Relaxed crystal structures

Fe2MoO6 (I4122), relaxed in PBE:
{"group": "I4_122", "cell": {"a": 11.378, "c": 10.917}, "sites": [["Mo", "4a", 0, 0, 0], ["Fe", "8f", 0.8749, 0.25, 0.125], ["O", "8e", 0.7822, 0.2178, 0], ["O", "16g", 0.9924, 0.1271, 0.0953]]}

MnFeMoO6 (I212121), relaxed in PBE:
{"group": "I2_12_12_1", "cell": {"a": 10.693, "b": 12.122, "c": 10.48}, "sites": [["Fe", "4a", 0.0952, 0, 0.25], ["Mn", "4b", 0.25, 0.1139, 0], ["Mo", "4c", 0, 0.25, 0.1502], ["O", "8d", 0.1834, 0.0208, 0.1072], ["O", "8d", -0.014, 0.13, 0.2478], ["O", "8d", 0.1345, 0.2307, 0.0524]]}

Fe2CrO6 (I4122), relaxed in PBE:
{"group": "I4_122", "cell": {"a": 10.882, "c": 10.884}, "sites": [["Cr", "4a", 0, 0, 0], ["Fe", "8f", 0.876, 0.25, 0.125], ["O", "8e", 0.7775, 0.2225, 0], ["O", "16g", 0.9931, 0.125, 0.0889]]}

FeGaCrO6 (I212121), relaxed in PBE:
{"group": "I2_12_12_1", "cell": {"a": 9.933, "b": 10.384, "c": 10.497}, "sites": [["Fe", "4a", 0.1985, 0, 0.25], ["Ga", "4b", 0.25, 0.1744, 0], ["Cr", "4c", 0, 0.25, 0.1722], ["O", "8d", 0.3032, 0.0737, 0.1323], ["O", "8d", 0.0551, 0.1303, 0.2621], ["O", "8d", 0.1274, 0.2949, 0.0772]]}

Fe2MoO6 (P42/mmc), relaxed in PBE:
{"group": "P4_2/mmc", "cell": {"a": 7.708, "c": 10.162}, "sites": [["Fe", "4j", 0.3442, 0, 0], ["Mo", "2e", 0, 0, 0.25], ["O", "4k", 0.1762, 0.5, 0.5], ["O", "8o", 0, 0.1871, 0.6477]]}

Fe2CrO6 (I212121), relaxed in PBE:
{"group": "I2_12_12_1", "cell": {"a": 9.966, "b": 10.712, "c": 10.387}, "sites": [["Fe", "4a", 0.1773, 0, 0.25], ["Fe", "4b", 0.25, 0.1709, 0], ["Cr", "4c", 0, 0.25, 0.1787], ["O", "8d", 0.2774, 0.0685, 0.1297], ["O", "8d", 0.0491, 0.1308, 0.2709], ["O", "8d", 0.1312, 0.2837, 0.0839]]}
